Relaxed structures: Pm-3m CuAu3(100) on I4/mcm Zr2Si(001)

5 cells of CuAu3(100) on 2 of Zr2Si(001), with [02-1] along [110]; the film is strained by +4.7% and +4.7% in the plane and −7.2% along its normal. The learned potential PET-MAD placed the film on the substrate, for up to three pairs of terminations. DFT then relaxed up to 6 Å on each side of the interface, with the rest of the substrate held and the rest of the film rigid, and the same atoms of each slab alone.

The interface (45 Au, 15 Cu, 20 Si and 40 Zr atoms), relaxed in r2SCAN+rVV10:
120
Lattice="6.6193 6.6193 0 -6.6193 6.6193 0 0 0 38.4" pbc="T T F"
Si 0 0.004 7.697
Si 0 6.623 7.697
Zr 1.058 2.231 8.868
Zr -1.068 4.393 8.863
Zr -4.391 5.558 8.867
Zr 2.228 5.558 8.867
Zr -2.226 7.686 8.865
Zr 4.394 7.686 8.865
Zr 1.058 8.851 8.868
Zr -1.068 11.012 8.863
Si -0.001 0.002 10.149
Si -3.309 3.311 10.104
Si 3.31 3.311 10.104
Si -0.001 6.621 10.149
Zr -1.046 2.265 11.42
Zr 1.048 4.356 11.416
Zr -2.265 5.575 11.419
Zr 4.354 5.575 11.419
Zr -4.355 7.668 11.419
Zr 2.264 7.668 11.419
Zr -1.046 8.884 11.42
Zr 1.048 10.975 11.416
Si -3.309 3.31 12.74
Si 3.311 3.31 12.74
Si 0 -0.001 12.784
Si 0 6.619 12.784
Zr 1.041 2.268 14.08
Zr -1.041 4.351 14.08
Zr -4.351 5.578 14.08
Zr 2.268 5.578 14.08
Zr -2.268 7.66 14.08
Zr 4.351 7.661 14.08
Zr 1.041 8.888 14.08
Zr -1.041 10.97 14.08
Si 0 0 15.385
Si -3.31 3.31 15.402
Si 3.31 3.31 15.398
Si 0 6.619 15.385
Zr -1.041 2.253 16.734
Zr 1.035 4.356 16.728
Zr -2.254 5.579 16.734
Zr 4.356 5.584 16.728
Zr -4.357 7.654 16.728
Zr 2.253 7.66 16.735
Zr -1.035 8.882 16.728
Zr 1.04 10.985 16.734
Si 3.309 3.31 17.927
Si -3.31 3.31 18.009
Si 0 0 18.084
Si 0 6.619 18.084
Zr -1.095 4.308 19.331
Zr -4.308 5.525 19.331
Zr 4.308 7.714 19.331
Zr 1.094 8.931 19.331
Zr 1.164 2.28 19.373
Zr 2.28 5.455 19.373
Zr -2.281 7.783 19.373
Zr -1.164 10.958 19.373
Si 0 0 20.625
Si 0 6.62 20.625
Cu -3.31 3.31 21.083
Au 3.309 3.31 21.165
Au -0.826 2.26 21.455
Cu 0.728 4.497 21.526
Au -2.26 5.793 21.454
Cu 4.496 5.891 21.526
Cu -4.497 7.347 21.526
Au 2.26 7.446 21.454
Cu -0.729 8.742 21.526
Au 0.826 10.979 21.454
Au -0.001 0 23.261
Au 1.363 2.625 23.281
Au 2.624 5.256 23.28
Au 0 6.62 23.261
Au -2.625 7.983 23.28
Au -1.364 10.614 23.28
Au -1.343 4.02 23.449
Au -4.02 5.277 23.449
Au 4.019 7.962 23.449
Au 1.342 9.219 23.449
Au -0.596 1.977 25.187
Cu -3.309 3.31 25.229
Au 3.309 3.31 25.17
Cu 0.682 4.635 25.155
Cu 4.635 5.938 25.155
Au -1.977 6.025 25.187
Au 1.976 7.215 25.187
Cu -4.635 7.301 25.155
Cu -0.682 8.604 25.155
Au 0.594 11.263 25.187
Au 0.001 0.001 27.025
Au 1.323 2.647 27.024
Au -1.323 3.973 27.025
Au -3.972 5.295 27.024
Au 2.648 5.296 27.025
Au -0.001 6.619 27.024
Au -2.647 7.944 27.025
Au 3.971 7.943 27.024
Au 1.325 9.268 27.025
Au -1.324 10.59 27.024
Au -0.664 1.986 28.874
Cu -3.306 3.314 28.929
Au 3.308 3.309 28.874
Cu 0.666 4.638 28.929
Au -1.988 5.957 28.874
Cu 4.637 5.962 28.929
Cu -4.63 7.286 28.929
Au 1.984 7.281 28.874
Cu -0.658 8.609 28.929
Au 0.66 11.252 28.874
Au 1.322 2.652 30.697
Au -1.319 3.975 30.695
Au -3.973 5.3 30.697
Au 2.653 5.299 30.695
Au -6.614 6.623 30.695
Au -0.002 6.624 30.697
Au -2.643 7.947 30.695
Au 3.97 7.948 30.697
Au 1.329 9.271 30.695
Au -1.326 10.596 30.697

The strained slab of Pm-3m CuAu3(100) alone (45 Au and 15 Cu atoms), relaxed in r2SCAN+rVV10:
60
Lattice="6.6193 6.6193 0 -6.6193 6.6193 0 0 0 22.4" pbc="T T F"
Au -0.336 1.855 6.634
Au -2.215 6.064 6.642
Au 1.684 7.133 6.555
Au -3.472 9.695 6.642
Au 0.793 11.572 6.618
Cu -3.483 3.643 6.809
Cu 4.969 6.119 6.833
Cu 0.875 4.533 6.885
Cu -4.592 7.296 6.874
Cu -0.762 8.307 6.86
Au 3.878 8.105 8.194
Au -1.331 3.943 8.309
Au -1.282 10.518 8.267
Au 2.921 5.385 8.363
Au 1.246 9.256 8.36
Au -0.001 6.435 8.577
Au 0.015 0.02 8.732
Au 1.318 2.696 8.712
Au -3.991 5.327 8.705
Au -2.636 7.951 8.671
Au 2.044 7.293 10.305
Cu -0.595 8.592 10.343
Cu 3.281 9.864 10.312
Au -0.794 2.049 10.365
Au 3.38 3.411 10.369
Cu 0.687 4.646 10.419
Au -1.951 5.901 10.417
Cu 4.615 5.986 10.371
Au 0.59 11.146 10.379
Cu -4.622 7.306 10.464
Au 0 0.003 12.226
Au 1.323 2.649 12.226
Au -1.324 3.974 12.226
Au -3.973 5.297 12.226
Au 2.648 5.298 12.226
Au -0.001 6.621 12.226
Au -2.647 7.946 12.226
Au 3.97 7.944 12.226
Au 1.324 9.27 12.226
Au -1.325 10.592 12.226
Au -0.664 1.987 14.076
Cu -3.306 3.316 14.131
Au 3.307 3.311 14.076
Cu 0.665 4.64 14.131
Au -1.988 5.959 14.076
Cu 4.637 5.963 14.131
Cu -4.63 7.287 14.131
Au 1.983 7.283 14.076
Cu -0.659 8.611 14.131
Au 0.659 11.254 14.076
Au 0.005 0.006 15.897
Au 1.321 2.654 15.899
Au -1.319 3.977 15.897
Au -3.974 5.302 15.899
Au 2.652 5.301 15.897
Au -0.002 6.626 15.899
Au -2.643 7.949 15.897
Au 3.969 7.95 15.899
Au 1.329 9.273 15.897
Au -1.326 10.597 15.899

The interface (45 Au, 15 Cu, 20 Si and 40 Zr atoms), relaxed in r2SCAN+rVV10:
120
Lattice="6.6193 6.6193 0 -6.6193 6.6193 0 0 0 36" pbc="T T F"
Si 0 0.002 6.549
Si -3.312 3.312 6.547
Si 3.307 3.312 6.547
Si 0 6.621 6.549
Zr 1.095 2.215 7.645
Zr -1.098 4.407 7.646
Zr -2.214 7.715 7.646
Zr 4.406 7.715 7.646
Zr 1.095 8.834 7.645
Zr -1.098 11.027 7.646
Zr -4.404 5.524 7.65
Zr 2.215 5.524 7.65
Si -0.001 0.002 8.994
Si -3.309 3.31 8.995
Si 3.31 3.31 8.995
Si -0.001 6.621 8.994
Zr -1.039 2.27 10.276
Zr 1.04 4.349 10.274
Zr -2.271 5.581 10.276
Zr 4.348 5.581 10.276
Zr -4.35 7.659 10.277
Zr 2.269 7.659 10.277
Zr -1.039 8.889 10.276
Zr 1.04 10.968 10.274
Si 0 0 11.616
Si -3.31 3.31 11.616
Si 3.31 3.31 11.616
Si 0 6.619 11.616
Zr 1.041 2.268 12.937
Zr -1.041 4.351 12.937
Zr -4.351 5.578 12.937
Zr 2.268 5.578 12.937
Zr -2.268 7.66 12.937
Zr 4.351 7.661 12.937
Zr 1.041 8.888 12.937
Zr -1.041 10.97 12.937
Si 0 -0.001 14.247
Si -3.309 3.308 14.265
Si 0 6.618 14.254
Si -3.309 9.928 14.265
Zr -1.044 2.258 15.591
Zr 1.032 4.351 15.593
Zr -2.266 5.586 15.594
Zr 4.359 5.573 15.591
Zr 2.266 7.649 15.593
Zr -4.359 7.662 15.591
Zr -1.031 8.882 15.593
Zr 1.045 10.976 15.59
Si 0 6.617 16.849
Si -3.309 9.925 16.886
Si 3.31 9.925 16.886
Si 0 13.236 16.912
Zr 1.041 2.243 18.175
Zr -1.09 4.428 18.244
Zr 2.186 5.525 18.244
Zr -4.372 5.575 18.172
Zr -2.186 7.706 18.247
Zr 4.371 7.655 18.174
Zr 1.091 8.801 18.247
Zr -1.038 10.987 18.171
Cu -0.005 13.232 19.875
Au -0.001 6.611 19.956
Au -1.175 2.506 20.238
Au 4.107 5.425 20.239
Au -4.111 7.779 20.239
Au 1.181 10.724 20.24
Cu 1.146 3.955 20.369
Cu -2.662 5.457 20.37
Cu 2.658 7.748 20.367
Cu -1.144 9.276 20.367
Au -3.313 9.916 21.911
Au 3.31 9.911 21.912
Au -0.77 4.697 22.061
Au 1.913 5.84 22.063
Au -1.911 7.379 22.054
Au 0.768 8.52 22.056
Au 0.682 1.945 22.217
Au -4.653 5.925 22.224
Au 4.663 7.286 22.213
Au -0.679 11.266 22.219
Au -1.355 2.705 23.926
Cu 1.305 3.952 23.911
Cu -2.65 5.301 23.915
Au 3.902 5.25 23.926
Au -0.001 6.608 23.935
Cu 2.655 7.91 23.909
Au -3.898 7.965 23.926
Cu -1.304 9.259 23.911
Au 1.358 10.504 23.927
Cu 0 13.226 23.991
Au 0.664 1.974 25.768
Au -0.662 4.62 25.768
Au -4.633 5.944 25.768
Au 1.987 5.946 25.768
Au -1.984 7.269 25.768
Au 4.634 7.268 25.768
Au 0.662 8.592 25.768
Au -3.309 9.916 25.768
Au 3.311 9.917 25.768
Au -0.66 11.241 25.768
Au -1.323 2.633 27.617
Au 3.972 5.281 27.617
Au 0 6.605 27.617
Au -3.971 7.929 27.617
Au 1.324 10.576 27.617
Cu 1.329 3.963 27.672
Cu -2.643 5.287 27.672
Cu 2.653 7.934 27.672
Cu -1.319 9.258 27.672
Cu 0.005 13.23 27.672
Au 0.666 1.979 29.439
Au -0.657 4.619 29.44
Au -4.628 5.943 29.44
Au 1.99 5.95 29.439
Au -1.981 7.274 29.439
Au 4.639 7.267 29.44
Au 0.667 8.591 29.44
Au -3.304 9.915 29.44
Au 3.314 9.922 29.439
Au -0.657 11.245 29.439

The interface (45 Au, 15 Cu, 20 Si and 40 Zr atoms), relaxed in r2SCAN+rVV10:
120
Lattice="6.6193 6.6193 0 -6.6193 6.6193 0 0 0 38.4" pbc="T T F"
Si 0 0.002 7.663
Si -3.312 3.312 7.662
Si 3.307 3.312 7.662
Si 0 6.621 7.663
Zr 1.095 2.215 8.76
Zr -1.098 4.407 8.761
Zr -4.404 5.524 8.765
Zr 2.215 5.524 8.765
Zr -2.214 7.715 8.761
Zr 4.406 7.715 8.761
Zr 1.095 8.834 8.76
Zr -1.098 11.027 8.761
Si -0.001 0.002 10.109
Si -3.309 3.31 10.11
Si 3.31 3.31 10.11
Si -0.001 6.621 10.109
Zr -1.039 2.27 11.391
Zr 1.04 4.349 11.389
Zr -2.271 5.581 11.391
Zr 4.348 5.581 11.391
Zr -4.35 7.659 11.392
Zr 2.269 7.659 11.392
Zr -1.039 8.889 11.391
Zr 1.04 10.968 11.389
Si 0 0 12.731
Si -3.31 3.31 12.731
Si 3.31 3.31 12.731
Si 0 6.619 12.731
Zr 1.041 2.268 14.052
Zr -1.041 4.351 14.052
Zr -4.351 5.578 14.052
Zr 2.268 5.578 14.052
Zr -2.268 7.66 14.052
Zr 4.351 7.661 14.052
Zr 1.041 8.888 14.052
Zr -1.041 10.97 14.052
Si 0.001 0 15.366
Si -3.309 3.31 15.378
Si 3.31 3.31 15.377
Si 0.001 6.619 15.366
Zr -1.04 2.266 16.716
Zr 1.042 4.356 16.713
Zr -2.265 5.578 16.716
Zr 4.357 5.578 16.713
Zr -4.355 7.661 16.713
Zr 2.267 7.661 16.716
Zr -1.04 8.883 16.713
Zr 1.043 10.973 16.716
Si 0.001 0 17.971
Si -3.308 3.31 18.018
Si 3.311 3.31 17.999
Si 0.001 6.62 17.971
Zr 1.048 2.224 19.309
Zr -1.053 4.413 19.316
Zr -4.411 5.565 19.316
Zr 2.226 5.572 19.309
Zr -2.222 7.667 19.31
Zr 4.415 7.674 19.316
Zr 1.056 8.826 19.317
Zr -1.046 11.015 19.309
Au -6.616 6.616 21.055
Au 0.006 6.618 21.055
Au -1.264 2.655 21.5
Au 1.328 3.994 21.494
Au 3.997 5.3 21.494
Au -2.65 5.353 21.501
Au -3.993 7.942 21.492
Au 2.66 7.894 21.503
Au -1.314 9.243 21.491
Au 1.28 10.583 21.503
Cu -3.301 3.312 23.244
Au -0.628 4.761 23.288
Au -4.754 5.988 23.289
Au 4.768 7.254 23.289
Au 0.638 8.478 23.29
Au -3.301 9.928 23.305
Cu 0.656 1.94 23.355
Cu 1.941 5.971 23.351
Cu -1.935 7.273 23.354
Cu -0.645 11.301 23.351
Au -1.329 2.684 25.09
Au 1.318 3.946 25.116
Au -2.676 5.286 25.089
Au 3.947 5.311 25.116
Au -3.941 7.932 25.118
Au 2.689 7.954 25.089
Au -1.303 9.297 25.119
Au 1.341 10.557 25.088
Au -6.613 6.617 25.192
Au 0.003 6.621 25.192
Cu 0.664 1.987 26.97
Cu -3.308 3.31 26.97
Au -0.654 4.634 26.952
Au -4.626 5.958 26.952
Cu 1.988 5.958 26.97
Cu -1.984 7.282 26.97
Au 4.641 7.282 26.952
Au 0.67 8.606 26.952
Au -3.302 9.93 26.952
Cu -0.66 11.254 26.97
Au -1.316 2.648 28.831
Au 1.332 3.97 28.83
Au -2.64 5.294 28.83
Au 3.98 5.296 28.831
Au -6.611 6.618 28.83
Au 0.008 6.62 28.831
Au -3.963 7.943 28.831
Au 2.656 7.942 28.83
Au -1.316 9.266 28.83
Au 1.332 10.591 28.831
Cu 0.672 1.986 30.474
Cu -3.3 3.31 30.474
Cu 1.996 5.957 30.474
Cu -1.976 7.281 30.474
Cu -0.652 11.253 30.474
Au -0.656 4.635 30.724
Au -4.627 5.959 30.724
Au 4.64 7.283 30.724
Au 0.668 8.607 30.724
Au -3.303 9.931 30.724

The strained slab of Pm-3m CuAu3(100) alone (45 Au and 15 Cu atoms), relaxed in r2SCAN+rVV10:
60
Lattice="6.6193 6.6193 0 -6.6193 6.6193 0 0 0 22.4" pbc="T T F"
Au -1.309 2.648 6.554
Au 1.339 3.974 6.555
Au -2.632 5.298 6.555
Au 3.986 5.295 6.553
Au -6.604 6.622 6.555
Au 0.015 6.619 6.553
Au -3.957 7.943 6.553
Au 2.663 7.946 6.555
Au -1.308 9.27 6.555
Au 1.338 10.591 6.554
Cu 0.676 1.989 8.322
Cu -3.296 3.313 8.322
Cu 2 5.96 8.322
Cu -1.972 7.284 8.322
Cu -0.648 11.256 8.322
Au -0.648 4.633 8.376
Au -4.619 5.957 8.376
Au 4.648 7.28 8.376
Au 0.676 8.604 8.376
Au -3.295 9.928 8.376
Au -1.311 2.649 10.224
Au 1.339 3.973 10.225
Au -2.632 5.296 10.225
Au 3.984 5.296 10.224
Au -6.604 6.62 10.225
Au 0.013 6.62 10.224
Au -3.959 7.944 10.224
Au 2.663 7.944 10.225
Au -1.308 9.268 10.225
Au 1.336 10.592 10.224
Cu 0.672 1.986 12.092
Cu -3.3 3.31 12.092
Au -0.646 4.634 12.074
Au -4.617 5.958 12.074
Cu 1.996 5.958 12.092
Cu -1.976 7.282 12.092
Au 4.65 7.282 12.074
Au 0.678 8.605 12.074
Au -3.294 9.929 12.074
Cu -0.652 11.253 12.092
Au -1.307 2.648 13.953
Au 1.34 3.97 13.952
Au -2.631 5.294 13.952
Au 3.988 5.295 13.953
Au -6.603 6.618 13.952
Au 0.016 6.619 13.953
Au -3.955 7.943 13.953
Au 2.664 7.942 13.952
Au -1.308 9.265 13.952
Au 1.34 10.591 13.953
Cu 0.68 1.986 15.596
Cu -3.292 3.309 15.596
Cu 2.004 5.957 15.596
Cu -1.968 7.281 15.596
Cu -0.644 11.253 15.596
Au -0.647 4.635 15.846
Au -4.619 5.959 15.846
Au 4.648 7.282 15.846
Au 0.676 8.606 15.846
Au -3.295 9.93 15.846
